Relaxed surfaces of O3RaZr (Pm-3m)

Miller indices refer to the conventional cell with roughly a = 4.2 Å. A slab's termination, or an adsorbate's site, needn't be the most stable one. Unless it was free, the lattice is the bulk crystal's, which may come from another functional.

A (100) slab with RaO beyond the crystal's formula (O10Ra4Zr3), relaxed in r2SCAN+rVV10:
17
Lattice="4.2326 0 0 0 4.2326 0 0 0 28.6177" pbc="T T F"
O 2.116 2.116 7.988
Ra 0 0 8.05
O 2.116 0 10.043
O 0 2.116 10.043
Zr 2.116 2.116 10.029
Ra 0 0 12.209
O 2.116 2.116 12.195
O 2.116 0 14.309
O 0 2.116 14.309
Zr 2.116 2.116 14.309
Ra 0 0 16.408
O 2.116 2.116 16.423
O 2.116 0 18.575
O 0 2.116 18.575
Zr 2.116 2.116 18.589
Ra 0 0 20.568
O 2.116 2.116 20.63

A (100) slab with Ra2O6 beyond the crystal's formula (O18Ra6Zr4), relaxed in r2SCAN+rVV10:
28
Lattice="5.9857 0 0 0 5.9857 0 0 0 32.8502" pbc="T T F"
O 4.964 4.014 10.484
O 5.927 3.052 10.671
Ra 3.023 2.977 12.131
Ra 0.016 5.955 12.131
O 0.18 2.813 12.204
O 2.894 0.099 12.258
Zr 2.988 0.005 14.246
O 4.51 4.469 14.204
O 4.499 1.517 14.282
O 1.475 4.479 14.282
O 1.478 1.515 14.367
Zr 0.015 2.978 14.356
Ra 0 0 16.425
O 2.993 0 16.425
O 0 2.993 16.425
Ra 2.993 2.993 16.425
Zr 5.971 3.008 18.495
O 4.508 4.47 18.483
O 1.476 1.517 18.646
O 4.51 1.506 18.568
O 1.486 4.468 18.568
Zr 2.998 5.981 18.604
O 5.806 3.173 20.647
O 3.092 5.887 20.592
Ra 5.97 0.03 20.719
Ra 2.963 3.009 20.719
O 0.059 2.934 22.18
O 1.021 1.971 22.367

A (100) slab with O2 beyond the crystal's formula (O20Ra6Zr6, net moment 4 μB), relaxed in r2SCAN+rVV10:
32
Lattice="4.2326 0 0 0 8.4651 0 0 0 28.6177" pbc="T T F"
Ra 0 0 7.946
O 2.116 1.637 8.105
O 2.116 6.828 8.105
Zr 2.116 2.221 10.035
Zr 2.116 6.244 10.035
O 0 2.043 10.124
O 0 6.422 10.124
O 2.116 0 10.172
O 2.116 4.233 10.23
Ra 0 0 12.184
O 2.116 2.066 12.197
Ra 0 4.233 12.196
O 2.116 6.399 12.197
O 2.116 0 14.309
O 0 2.128 14.309
Zr 2.116 2.106 14.309
O 2.116 4.233 14.309
O 0 6.337 14.309
Zr 2.116 6.359 14.309
Ra 0 0 16.434
O 2.116 2.066 16.421
Ra 0 4.233 16.421
O 2.116 6.399 16.421
O 2.116 0 18.446
O 2.116 4.233 18.388
O 0 2.043 18.493
O 0 6.422 18.493
Zr 2.116 2.221 18.582
Zr 2.116 6.244 18.582
O 2.116 1.637 20.512
O 2.116 6.828 20.512
Ra 0 0 20.672
